Relaxed structures from a DFT study of the 180° domain wall on (10-10) in wurtzite Ga0.870B0.130N

They can include metastable forms and reference structures, such as a clean host or a free molecule. Learned potentials proposed many of the starting structures, and made any amorphous part.

The alloy with the wall at one place (B14Ga94N108), relaxed in r2SCAN+rVV10:
216
Lattice="10.091 0 0.0002 0 9.3037 0 -0.1774 1.5587 24.3193" pbc="T T T"
N 2.636 5.345 0.727
N 7.699 5.333 0.704
Ga 4.613 5.356 0.926
Ga 9.656 5.394 0.911
Ga 4.809 8.459 0.947
Ga 9.684 2.146 0.987
N 2.822 2.208 0.977
Ga 4.808 2.178 0.956
N 2.87 8.479 0.996
B 9.646 8.499 0.981
N 7.712 2.016 1.068
N 7.936 8.65 1.111
N 0.196 0.462 1.686
Ga 2.055 6.924 1.683
Ga 7.232 6.928 1.73
N 0.093 7.125 1.666
Ga 2.11 0.677 1.831
B 7.262 0.674 1.833
N 0.211 3.794 1.777
Ga 2.136 3.779 1.779
N 5.256 3.805 1.823
Ga 7.181 3.768 1.751
N 5.32 6.878 1.833
N 5.604 0.64 1.857
N 7.764 0.675 3.381
Ga 9.725 0.653 3.527
N 2.713 6.858 3.523
Ga 9.687 6.947 3.543
Ga 4.651 0.679 3.632
Ga 4.58 3.746 3.621
N 7.844 3.798 3.585
Ga 9.771 3.768 3.612
Ga 4.636 6.896 3.629
N 7.765 6.882 3.582
N 2.687 0.88 3.718
N 2.638 3.605 3.73
N 0.469 2.194 4.435
Ga 7.202 2.208 4.418
B 2.122 2.223 4.467
N 5.315 2.23 4.476
Ga 2.121 5.336 4.539
N 5.236 5.312 4.511
Ga 7.174 5.331 4.512
N 0.213 5.381 4.465
Ga 2.203 8.442 4.538
N 0.28 8.45 4.488
Ga 7.116 8.462 4.452
N 5.138 8.429 4.736
N 2.645 2.233 6.019
Ga 4.591 2.171 6.215
Ga 9.765 2.201 6.228
N 7.872 8.448 6.224
N 7.809 2.179 6.279
Ga 4.598 5.423 6.302
Ga 9.764 5.408 6.302
B 4.618 8.377 6.292
Ga 9.786 8.426 6.284
N 7.812 5.384 6.358
N 2.668 5.558 6.424
N 2.907 8.232 6.377
N 5.151 0.457 7.017
N 5.215 7.11 7.037
Ga 2.184 0.622 7.096
Ga 2.122 3.797 7.118
Ga 7.12 0.603 7.18
N 0.255 0.681 7.219
N 0.21 3.784 7.151
N 5.22 3.772 7.154
Ga 7.162 3.766 7.17
N 0.535 6.929 7.181
B 2.203 6.909 7.17
Ga 7.128 6.983 7.166
N 2.721 6.918 8.733
Ga 4.714 0.627 8.908
N 2.814 0.688 8.914
Ga 4.655 6.949 8.883
Ga 9.705 6.956 8.934
Ga 9.639 0.646 9.018
N 2.728 3.752 8.963
Ga 4.643 3.785 8.989
N 7.765 3.763 9.021
Ga 9.687 3.755 8.967
N 7.727 7.121 9.037
N 7.681 9.75 9.118
Ga 2.111 5.379 9.737
N 5.226 2.201 9.843
N 0.145 5.358 9.799
N 5.256 5.386 9.825
Ga 7.214 5.426 9.831
N 5.507 8.424 9.796
B 7.12 8.386 9.8
Ga 2.181 8.461 9.81
N 0.209 2.216 9.884
Ga 2.186 2.173 9.893
Ga 7.167 2.162 9.916
N 0.271 8.436 9.869
N 7.364 8.227 11.526
Ga 0.206 5.356 11.713
N 2.173 5.394 11.685
Ga 5.332 8.434 11.715
Ga 0.297 2.221 11.797
Ga 5.187 2.209 11.786
Ga 5.335 5.425 11.764
N 7.348 5.594 11.812
Ga 0.284 8.48 11.756
N 2.268 8.66 11.811
N 2.294 2.03 11.858
N 7.165 2.228 11.85
B 7.993 6.932 12.087
N 9.463 6.925 12.481
Ga 2.782 3.784 12.609
N 9.738 3.799 12.636
N 4.711 3.85 12.625
Ga 2.783 6.976 12.619
N 4.459 9.944 12.624
Ga 7.811 9.872 12.563
B 2.795 9.972 12.6
N 9.685 9.993 12.607
Ga 7.821 3.855 12.714
N 4.691 6.938 12.666
N 2.21 9.978 14.155
N 2.149 3.812 14.421
Ga 0.061 6.905 14.366
N 2.004 6.917 14.366
N 7.222 9.736 14.444
Ga 5.246 9.91 14.449
Ga 0.251 9.978 14.391
Ga 0.224 3.803 14.486
Ga 5.283 3.833 14.493
Ga 5.367 6.978 14.488
N 7.205 3.823 14.558
N 7.258 7.16 14.581
B 7.879 8.423 14.893
N 9.392 8.467 15.206
Ga 2.748 2.203 15.277
N 4.686 2.218 15.321
N 9.697 2.204 15.326
Ga 2.713 5.4 15.341
Ga 2.686 8.457 15.306
Ga 7.775 2.099 15.417
N 4.662 5.42 15.384
N 9.674 5.368 15.359
Ga 7.767 5.518 15.45
N 4.605 8.427 15.461
N 2.052 2.221 17.103
N 1.879 8.45 17.068
Ga 9.945 8.434 17.109
Ga 0.108 2.199 17.181
Ga 5.288 2.188 17.167
Ga 0.113 5.418 17.21
N 2.062 5.399 17.15
Ga 5.276 5.45 17.243
N 7.218 2.002 17.283
N 7.197 5.62 17.309
Ga 5.414 8.432 17.256
N 7.298 8.456 17.537
Ga 2.703 3.805 18.02
N 4.64 3.801 17.999
Ga 2.654 9.949 18.021
N 4.556 9.969 18.022
Ga 7.736 3.819 18.076
N 9.656 3.799 18.067
N 9.325 6.914 18.124
Ga 2.714 6.965 18.054
B 7.689 7.028 18.143
N 9.385 9.985 18.091
B 7.772 9.845 18.156
N 4.654 6.942 18.3
N 6.959 6.904 19.674
N 7.217 9.989 19.671
Ga 5.217 3.861 19.827
N 2.002 6.926 19.816
B 5.252 6.918 19.783
Ga 5.274 9.937 19.776
Ga 0.188 3.816 19.891
N 2.128 3.849 19.876
N 7.127 3.825 19.895
Ga 0.096 6.938 19.859
N 2.068 9.945 19.865
Ga 0.126 9.97 19.851
N 4.723 5.591 20.604
N 4.742 8.238 20.61
Ga 2.701 2.231 20.726
N 4.624 2.226 20.685
Ga 7.775 2.221 20.685
Ga 7.69 5.446 20.747
Ga 7.682 8.395 20.716
N 9.686 2.234 20.799
N 9.619 5.367 20.769
Ga 2.76 5.458 20.755
Ga 2.76 8.376 20.777
N 9.607 8.473 20.844
Ga 5.241 2.232 22.488
N 7.152 2.203 22.511
Ga 5.231 5.466 22.506
Ga 5.247 8.336 22.507
Ga 0.153 2.216 22.646
N 2.08 2.243 22.553
Ga 0.17 5.419 22.577
N 2.13 5.588 22.646
N 7.162 5.586 22.675
N 2.125 8.225 22.67
N 7.178 8.232 22.675
Ga 0.16 8.43 22.665
N 4.662 3.832 23.337
N 4.307 6.903 23.347
N 9.369 6.901 23.344
N 4.66 9.949 23.338
Ga 7.664 3.827 23.412
N 9.634 3.833 23.419
Ga 2.689 3.873 23.384
B 2.708 6.899 23.385
B 7.764 6.897 23.383
Ga 2.698 9.938 23.401
Ga 7.723 9.954 23.485
N 9.68 9.988 23.699

The alloy with the wall at one place (B14Ga94N108), relaxed in r2SCAN+rVV10:
216
Lattice="10.091 0 0 0 9.3037 0 -0.1777 1.5587 24.3194" pbc="T T T"
N 2.651 5.345 0.73
N 7.711 5.333 0.695
Ga 4.626 5.355 0.935
Ga 9.671 5.394 0.896
Ga 9.698 2.145 0.97
N 2.836 2.207 0.978
Ga 4.82 2.178 0.964
N 2.884 8.477 0.997
Ga 4.822 8.457 0.954
B 9.662 8.498 0.966
N 7.723 2.015 1.059
N 7.947 8.65 1.103
N 0.108 7.123 1.648
N 0.211 0.463 1.667
Ga 7.193 3.767 1.74
Ga 2.07 6.924 1.686
Ga 7.244 6.928 1.722
Ga 2.125 0.675 1.83
B 7.275 0.674 1.826
N 0.226 3.793 1.755
Ga 2.151 3.779 1.779
N 5.268 3.805 1.838
N 5.332 6.877 1.845
N 5.617 0.64 1.864
N 7.78 0.676 3.373
Ga 9.744 0.658 3.506
N 2.732 6.86 3.529
Ga 9.704 6.944 3.521
Ga 4.666 0.679 3.648
Ga 4.599 3.747 3.644
N 7.858 3.8 3.573
Ga 9.787 3.768 3.586
Ga 4.652 6.898 3.648
N 7.779 6.882 3.575
N 2.704 0.879 3.718
N 2.658 3.605 3.731
N 0.49 2.2 4.408
Ga 7.212 2.21 4.402
N 0.234 5.376 4.432
N 0.302 8.451 4.444
Ga 7.117 8.464 4.434
B 2.142 2.223 4.456
N 5.33 2.225 4.499
Ga 2.14 5.337 4.54
N 5.243 5.316 4.54
Ga 7.176 5.33 4.494
Ga 2.224 8.442 4.544
N 5.152 8.431 4.764
N 2.68 2.231 6.016
Ga 9.781 2.221 6.196
Ga 9.787 8.433 6.228
N 7.89 8.451 6.2
Ga 4.619 2.16 6.254
N 7.832 2.19 6.261
N 7.833 5.381 6.335
Ga 9.766 5.394 6.263
Ga 4.617 5.441 6.353
N 2.694 5.567 6.438
N 2.934 8.224 6.405
B 4.631 8.37 6.356
N 0.536 6.931 7.039
N 5.161 0.456 7.078
Ga 2.223 0.622 7.075
N 0.266 0.681 7.102
N 0.225 3.792 7.104
Ga 2.179 3.799 7.089
Ga 7.213 3.771 7.146
B 2.168 6.906 7.141
Ga 7.202 6.982 7.136
N 5.247 7.112 7.083
Ga 7.2 0.612 7.157
N 5.218 3.773 7.156
N 2.275 6.921 8.812
Ga 0.305 6.931 8.948
Ga 5.324 0.601 9.032
Ga 0.216 0.673 9
N 2.182 0.685 9.004
N 2.251 3.741 9.037
Ga 0.279 3.768 9.014
Ga 5.338 6.973 9.024
Ga 5.31 3.774 9.072
N 7.271 3.778 9.093
N 7.337 7.11 9.095
N 7.319 9.75 9.16
Ga 2.83 5.375 9.821
N 9.778 5.365 9.84
B 7.895 8.393 9.82
N 9.518 8.425 9.839
N 4.743 2.183 9.92
N 9.761 2.231 9.938
N 4.767 5.386 9.915
Ga 7.872 5.423 9.885
Ga 2.794 8.452 9.895
Ga 2.822 2.173 9.962
Ga 7.842 2.159 9.978
N 4.679 8.43 9.98
N 7.373 8.231 11.536
Ga 0.228 8.478 11.647
Ga 0.342 2.214 11.748
Ga 0.251 5.357 11.679
N 2.176 5.389 11.658
Ga 5.359 8.424 11.746
N 2.29 2.031 11.848
Ga 5.247 2.197 11.787
N 7.179 2.222 11.806
Ga 5.378 5.422 11.758
N 7.343 5.591 11.81
N 2.189 8.637 11.775
B 7.983 6.931 12.144
N 9.474 6.918 12.472
Ga 2.801 3.786 12.621
N 4.734 3.84 12.63
N 9.764 3.796 12.613
Ga 2.778 6.976 12.621
N 4.456 9.944 12.646
Ga 7.822 9.876 12.581
B 2.771 9.978 12.611
N 9.699 9.993 12.58
Ga 7.841 3.848 12.716
N 4.694 6.921 12.688
N 2.21 9.973 14.146
Ga 0.07 6.905 14.345
N 2.158 3.81 14.422
N 2.013 6.912 14.366
N 7.224 9.735 14.448
Ga 0.253 9.971 14.364
Ga 0.231 3.799 14.467
Ga 5.292 3.827 14.494
Ga 5.369 6.969 14.495
N 7.269 7.154 14.546
Ga 5.24 9.908 14.457
N 7.217 3.814 14.553
B 7.887 8.419 14.886
N 9.398 8.464 15.195
Ga 2.755 2.2 15.277
N 4.692 2.217 15.332
N 9.707 2.197 15.312
Ga 2.724 5.397 15.343
N 9.684 5.367 15.344
Ga 2.693 8.452 15.304
Ga 7.786 2.095 15.419
N 4.672 5.411 15.395
Ga 7.778 5.516 15.44
N 4.611 8.421 15.469
N 2.06 2.218 17.1
N 2.07 5.396 17.15
N 1.887 8.448 17.065
Ga 9.954 8.432 17.098
Ga 0.117 2.196 17.169
Ga 5.296 2.187 17.172
Ga 0.121 5.415 17.198
Ga 5.285 5.445 17.247
N 7.226 2 17.281
N 7.207 5.619 17.299
Ga 5.42 8.429 17.261
N 7.307 8.453 17.526
Ga 2.712 3.802 18.019
N 4.649 3.798 18.005
Ga 2.663 9.947 18.02
N 4.564 9.966 18.026
Ga 7.746 3.818 18.071
N 9.666 3.796 18.056
N 9.334 6.913 18.114
Ga 2.723 6.963 18.053
B 7.699 7.025 18.135
B 7.781 9.845 18.149
N 9.394 9.982 18.081
N 4.662 6.938 18.303
N 6.969 6.902 19.668
N 7.227 9.986 19.665
Ga 5.226 3.859 19.83
Ga 0.106 6.936 19.849
N 2.012 6.924 19.814
B 5.261 6.915 19.783
Ga 5.284 9.936 19.779
Ga 0.136 9.968 19.842
Ga 0.198 3.814 19.882
N 2.137 3.846 19.875
N 7.137 3.823 19.889
N 2.078 9.943 19.864
N 4.733 5.59 20.606
N 4.752 8.236 20.611
Ga 2.711 2.229 20.726
N 4.634 2.224 20.689
Ga 7.786 2.218 20.678
Ga 7.7 5.445 20.741
Ga 7.693 8.392 20.71
N 9.697 2.232 20.789
N 9.629 5.366 20.76
Ga 2.771 5.456 20.754
Ga 2.771 8.374 20.776
N 9.617 8.471 20.835
Ga 5.252 2.23 22.492
N 7.162 2.201 22.503
Ga 5.241 5.465 22.508
Ga 5.257 8.335 22.508
Ga 0.165 2.214 22.636
N 2.093 2.241 22.553
Ga 0.182 5.418 22.567
N 2.143 5.587 22.647
N 7.172 5.585 22.669
N 2.137 8.224 22.67
N 7.188 8.231 22.668
Ga 0.172 8.429 22.655
N 4.676 3.831 23.343
N 9.379 6.899 23.331
N 4.674 9.947 23.344
Ga 7.674 3.825 23.403
N 9.642 3.831 23.403
Ga 2.702 3.872 23.385
B 2.722 6.898 23.388
N 4.32 6.902 23.353
B 7.776 6.897 23.374
Ga 2.711 9.936 23.402
Ga 7.734 9.953 23.477
N 9.69 9.987 23.686

The alloy with the wall at one place (B14Ga94N108), relaxed in r2SCAN+rVV10:
216
Lattice="10.091 0 0 0 9.3037 0 -0.1777 1.5587 24.3194" pbc="T T T"
N 2.634 5.345 0.729
N 7.697 5.335 0.706
Ga 4.609 5.356 0.934
Ga 9.653 5.396 0.919
Ga 9.68 2.147 0.995
N 2.818 2.209 0.98
Ga 4.805 2.179 0.963
N 2.866 8.48 0.999
Ga 4.806 8.459 0.954
B 9.644 8.499 0.988
N 7.707 2.017 1.071
N 7.93 8.651 1.115
N 0.188 0.462 1.695
Ga 2.048 6.925 1.685
Ga 7.222 6.929 1.732
N 0.086 7.126 1.673
Ga 2.102 0.678 1.833
B 7.253 0.675 1.837
N 0.202 3.796 1.784
Ga 2.127 3.78 1.782
N 5.247 3.806 1.833
Ga 7.172 3.769 1.752
N 5.309 6.878 1.844
N 5.595 0.642 1.863
N 7.745 0.676 3.386
Ga 9.705 0.655 3.532
N 2.691 6.859 3.53
Ga 9.666 6.948 3.544
Ga 4.626 0.679 3.636
Ga 4.558 3.747 3.628
N 7.822 3.799 3.589
Ga 9.748 3.77 3.614
Ga 4.612 6.898 3.637
N 7.743 6.883 3.586
N 2.662 0.881 3.725
N 2.615 3.607 3.737
N 0.441 2.198 4.44
Ga 7.175 2.208 4.422
B 2.092 2.225 4.474
N 5.288 2.228 4.484
Ga 2.094 5.337 4.547
N 5.206 5.313 4.523
Ga 7.144 5.332 4.512
N 0.187 5.382 4.467
N 0.252 8.449 4.492
Ga 2.175 8.443 4.545
Ga 7.087 8.464 4.453
N 5.106 8.432 4.744
N 2.604 2.236 6.026
Ga 4.547 2.166 6.217
Ga 9.725 2.207 6.228
N 7.829 8.45 6.228
N 7.769 2.179 6.286
Ga 4.556 5.421 6.313
Ga 9.719 5.409 6.296
B 4.57 8.377 6.303
Ga 9.743 8.423 6.281
N 7.768 5.385 6.359
N 2.627 5.557 6.436
N 2.866 8.234 6.385
N 5.097 0.458 7.037
N 5.165 7.113 7.045
Ga 2.145 0.624 7.108
Ga 2.076 3.799 7.132
Ga 7.065 0.603 7.183
N 0.214 0.68 7.206
N 0.162 3.793 7.156
N 5.172 3.761 7.16
Ga 7.117 3.766 7.175
N 0.485 6.925 7.184
B 2.155 6.907 7.188
Ga 7.08 6.985 7.167
N 2.647 6.925 8.748
Ga 4.658 0.627 8.933
N 2.743 0.692 8.932
Ga 9.652 6.943 8.926
Ga 4.591 6.966 8.885
Ga 9.572 0.65 8.979
N 2.656 3.743 8.982
Ga 4.577 3.761 8.984
N 7.7 3.771 9.029
Ga 9.631 3.781 8.966
N 7.657 7.115 9.032
N 7.607 9.757 9.115
Ga 2.052 5.38 9.785
N 5.183 5.378 9.805
Ga 7.096 5.421 9.832
B 7.068 8.398 9.819
Ga 2.075 8.467 9.843
N 0.127 2.217 9.867
Ga 2.051 2.17 9.913
N 5.174 2.202 9.919
N 0.111 5.368 9.868
N 0.182 8.443 9.879
N 5.442 8.424 9.867
Ga 7.09 2.168 9.952
N 7.588 8.231 11.464
N 2.719 5.396 11.621
Ga 9.585 8.417 11.646
Ga 9.689 2.231 11.71
Ga 4.641 5.365 11.667
Ga 9.573 5.41 11.695
N 7.615 5.594 11.747
Ga 4.639 8.492 11.674
N 2.678 8.65 11.737
N 2.577 2.024 11.808
Ga 4.525 2.19 11.77
N 7.768 2.219 11.764
B 6.976 6.928 12.045
N 5.514 6.924 12.449
Ga 2.088 3.786 12.54
Ga 2.086 6.981 12.529
Ga 7.155 9.862 12.53
N 0.367 9.953 12.462
B 2.026 9.986 12.525
N 0.11 3.843 12.567
N 5.179 3.795 12.586
Ga 7.149 3.852 12.64
N 0.152 6.924 12.555
N 5.254 9.987 12.63
N 2.224 9.975 14.158
N 2.205 3.819 14.446
N 2.155 6.915 14.429
Ga 5.504 6.978 14.449
Ga 0.27 9.978 14.392
Ga 0.227 3.816 14.506
Ga 5.283 3.822 14.54
Ga 0.192 6.908 14.467
N 7.362 9.743 14.492
Ga 5.357 9.925 14.546
N 7.247 3.821 14.585
N 7.388 7.166 14.604
B 8.003 8.428 14.91
N 9.493 8.476 15.234
Ga 2.778 2.196 15.253
N 9.744 2.209 15.321
Ga 2.805 5.395 15.342
Ga 2.779 8.471 15.286
Ga 7.839 2.117 15.423
N 4.714 2.212 15.357
N 4.746 5.449 15.362
N 9.734 5.367 15.396
N 4.699 8.403 15.434
Ga 7.836 5.511 15.457
N 2.102 2.219 17.098
Ga -0.061 8.443 17.133
N 1.959 8.455 17.062
Ga 0.163 2.199 17.184
Ga 5.34 2.194 17.193
Ga 0.18 5.412 17.236
N 2.128 5.397 17.153
Ga 5.339 5.459 17.243
N 7.268 2.007 17.29
N 7.256 5.623 17.317
Ga 5.476 8.423 17.262
N 7.356 8.456 17.545
Ga 2.75 3.802 18.021
N 4.689 3.813 17.999
Ga 2.706 9.953 18.023
N 4.609 9.96 18.021
Ga 7.786 3.821 18.085
N 9.706 3.793 18.078
N 9.384 6.919 18.13
Ga 2.768 6.967 18.054
B 7.746 7.03 18.144
N 9.436 9.989 18.1
B 7.823 9.846 18.161
N 4.706 6.942 18.303
N 7 6.905 19.682
N 7.258 9.99 19.675
Ga 5.254 3.867 19.833
N 2.043 6.928 19.814
B 5.294 6.918 19.788
Ga 5.315 9.935 19.782
Ga 0.227 3.813 19.904
N 2.166 3.848 19.878
N 7.164 3.826 19.9
Ga 0.136 6.939 19.872
N 2.107 9.947 19.866
Ga 0.165 9.974 19.863
N 4.756 5.594 20.609
N 4.776 8.238 20.614
Ga 2.734 2.232 20.732
N 4.657 2.227 20.684
Ga 7.807 2.222 20.691
Ga 7.716 8.396 20.722
N 9.717 2.235 20.81
Ga 7.723 5.447 20.754
N 9.652 5.368 20.776
Ga 2.792 5.459 20.757
Ga 2.793 8.377 20.78
N 9.641 8.475 20.852
Ga 5.26 2.233 22.494
N 7.17 2.204 22.513
Ga 5.25 5.467 22.515
Ga 5.266 8.337 22.515
N 2.1 2.243 22.555
Ga 0.188 5.42 22.588
N 2.149 5.59 22.646
Ga 0.172 2.217 22.659
N 7.18 5.587 22.679
N 2.143 8.226 22.671
N 7.197 8.233 22.678
Ga 0.178 8.431 22.675
N 4.675 3.833 23.343
N 4.675 9.95 23.345
Ga 7.676 3.828 23.416
N 9.647 3.834 23.428
Ga 2.702 3.875 23.387
B 2.721 6.9 23.387
N 4.321 6.904 23.354
B 7.777 6.899 23.386
N 9.382 6.902 23.352
Ga 2.711 9.938 23.403
Ga 7.735 9.955 23.489
N 9.691 9.99 23.709

The alloy with the wall at one place (B14Ga94N108), relaxed in r2SCAN+rVV10:
216
Lattice="10.091 0 0 0 9.3037 0 -0.1777 1.5587 24.3194" pbc="T T T"
N 2.645 5.346 0.728
N 7.704 5.335 0.705
Ga 4.62 5.357 0.933
Ga 9.66 5.397 0.923
Ga 9.688 2.147 1.001
N 2.828 2.21 0.981
Ga 4.816 2.179 0.961
N 2.875 8.482 0.998
Ga 4.815 8.46 0.954
B 9.652 8.501 0.992
N 7.714 2.019 1.073
N 7.939 8.653 1.114
N 0.196 0.463 1.701
Ga 2.057 6.926 1.688
Ga 7.231 6.931 1.736
N 0.093 7.127 1.677
Ga 2.111 0.679 1.838
B 7.26 0.677 1.842
N 0.21 3.798 1.789
Ga 2.136 3.782 1.786
N 5.255 3.806 1.833
Ga 7.18 3.771 1.759
N 5.317 6.88 1.843
N 5.602 0.643 1.864
N 7.751 0.678 3.393
Ga 9.711 0.657 3.54
N 2.696 6.862 3.532
Ga 4.633 0.681 3.641
Ga 4.565 3.749 3.631
N 7.827 3.802 3.597
Ga 9.754 3.773 3.621
Ga 4.619 6.901 3.638
N 7.749 6.886 3.591
Ga 9.672 6.95 3.551
N 2.667 0.883 3.729
N 2.621 3.61 3.74
N 0.445 2.2 4.449
Ga 7.181 2.212 4.436
B 2.097 2.228 4.482
N 5.293 2.23 4.488
N 5.211 5.317 4.523
Ga 7.15 5.337 4.524
N 0.192 5.385 4.477
N 0.256 8.451 4.501
Ga 7.094 8.465 4.468
Ga 2.099 5.341 4.553
Ga 2.18 8.445 4.553
N 5.113 8.434 4.748
N 2.608 2.24 6.031
Ga 4.553 2.17 6.222
Ga 9.726 2.212 6.24
N 7.832 8.45 6.246
N 7.769 2.187 6.304
Ga 4.56 5.428 6.313
Ga 9.721 5.414 6.308
B 4.576 8.381 6.31
Ga 9.747 8.425 6.292
N 7.771 5.395 6.37
N 2.629 5.561 6.442
N 2.869 8.237 6.392
N 5.101 0.459 7.04
Ga 2.15 0.627 7.116
Ga 2.078 3.803 7.14
N 5.171 7.117 7.052
Ga 7.071 0.604 7.204
N 0.218 0.684 7.216
N 0.162 3.796 7.172
N 5.175 3.77 7.157
Ga 7.121 3.783 7.198
N 0.485 6.928 7.2
B 2.156 6.909 7.201
Ga 7.086 6.987 7.203
N 2.646 6.927 8.757
Ga 4.665 0.622 8.936
N 2.748 0.694 8.94
Ga 9.647 6.948 8.946
Ga 4.593 6.967 8.889
Ga 9.566 0.652 8.987
N 2.656 3.748 8.989
Ga 4.579 3.776 8.977
Ga 9.62 3.789 8.981
N 7.694 3.806 9.053
N 7.66 7.115 9.074
N 7.609 9.761 9.138
Ga 2.046 5.383 9.8
N 5.18 5.384 9.814
N 0.121 2.218 9.882
Ga 2.044 2.174 9.914
N 5.182 2.213 9.892
Ga 7.101 2.187 9.946
N 0.105 5.372 9.886
Ga 7.096 5.455 9.934
N 5.444 8.417 9.877
B 7.08 8.383 9.891
N 0.181 8.453 9.895
Ga 2.074 8.47 9.853
N 7.582 8.259 11.519
N 2.683 5.394 11.636
Ga 4.5 2.206 11.706
Ga 9.7 2.219 11.723
Ga 4.617 5.383 11.655
Ga 9.561 5.403 11.705
Ga 9.585 8.438 11.657
Ga 4.63 8.46 11.651
N 2.654 8.645 11.742
N 2.553 2.031 11.809
N 7.761 2.246 11.764
N 7.602 5.58 11.837
B 7.024 6.939 12.448
N 5.425 6.914 12.53
Ga 7.089 9.905 12.477
N 0.117 3.836 12.597
Ga 2.044 3.787 12.578
N 5.141 3.794 12.588
N 0.156 6.926 12.594
Ga 2.062 6.982 12.573
N 0.384 9.956 12.573
B 2.057 9.98 12.556
N 5.214 9.998 12.58
Ga 7.064 3.847 12.655
N 7.533 7.14 14.095
N 2.607 9.97 14.125
Ga 9.486 6.954 14.344
Ga 9.618 9.926 14.34
N 2.647 3.813 14.402
Ga 9.583 3.813 14.426
N 2.771 6.926 14.364
Ga 4.697 6.903 14.359
N 7.652 9.729 14.361
Ga 4.566 9.977 14.373
Ga 4.577 3.804 14.457
N 7.668 3.801 14.491
B 6.966 8.44 14.672
Ga 2.016 2.198 15.201
N 5.547 8.446 15.183
Ga 2.017 8.459 15.222
Ga 7.156 2.09 15.335
N 0.041 2.199 15.256
N 5.184 2.21 15.286
N 0.041 5.417 15.279
Ga 2.038 5.4 15.271
N 5.196 5.372 15.34
Ga 7.139 5.509 15.293
N 0.09 8.416 15.277
N 2.079 2.214 17.143
N 2.028 8.438 17.145
Ga 0.088 2.193 17.192
Ga 5.305 2.199 17.212
Ga 0.09 5.424 17.222
N 2.088 5.403 17.18
Ga -0.021 8.43 17.189
Ga 5.578 8.427 17.214
N 7.278 2 17.288
Ga 5.324 5.439 17.279
N 7.284 5.657 17.259
N 7.433 8.45 17.543
Ga 2.725 3.807 18.003
N 4.665 3.806 18.008
Ga 7.775 3.821 18.036
N 4.639 9.921 17.969
Ga 2.737 9.955 18.019
N 9.683 3.8 18.066
Ga 2.803 6.949 18.052
B 7.785 7.037 18.137
N 9.451 9.985 18.117
N 9.393 6.913 18.158
B 7.859 9.836 18.166
N 4.74 6.962 18.266
N 7.015 6.902 19.672
N 7.272 9.982 19.668
Ga 5.26 3.861 19.837
N 2.071 6.921 19.817
B 5.327 6.926 19.776
Ga 5.332 9.921 19.759
Ga 0.233 3.816 19.893
N 2.171 3.848 19.876
N 7.17 3.83 19.867
Ga 0.168 6.93 19.886
N 2.136 9.946 19.869
Ga 0.196 9.977 19.874
N 4.771 5.596 20.593
N 4.798 8.236 20.601
Ga 2.744 2.235 20.729
N 4.67 2.213 20.667
Ga 7.816 2.225 20.674
Ga 7.733 5.441 20.745
Ga 7.737 8.392 20.721
N 9.726 2.239 20.805
N 9.662 5.362 20.78
Ga 2.804 5.453 20.759
Ga 2.812 8.373 20.779
N 9.662 8.473 20.852
Ga 5.271 2.228 22.485
N 7.182 2.207 22.5
Ga 5.261 5.467 22.509
Ga 5.28 8.337 22.51
N 2.11 2.244 22.553
Ga 0.199 5.416 22.593
N 2.16 5.588 22.648
Ga 0.181 2.219 22.657
N 7.192 5.585 22.672
N 2.157 8.225 22.67
N 7.21 8.233 22.673
Ga 0.191 8.43 22.68
N 4.685 3.829 23.334
N 4.333 6.904 23.349
N 4.686 9.949 23.341
Ga 7.685 3.827 23.417
N 9.656 3.832 23.433
Ga 2.71 3.874 23.389
B 2.732 6.9 23.387
B 7.788 6.898 23.385
N 9.393 6.9 23.354
Ga 2.721 9.938 23.403
Ga 7.745 9.958 23.487
N 9.702 9.991 23.709
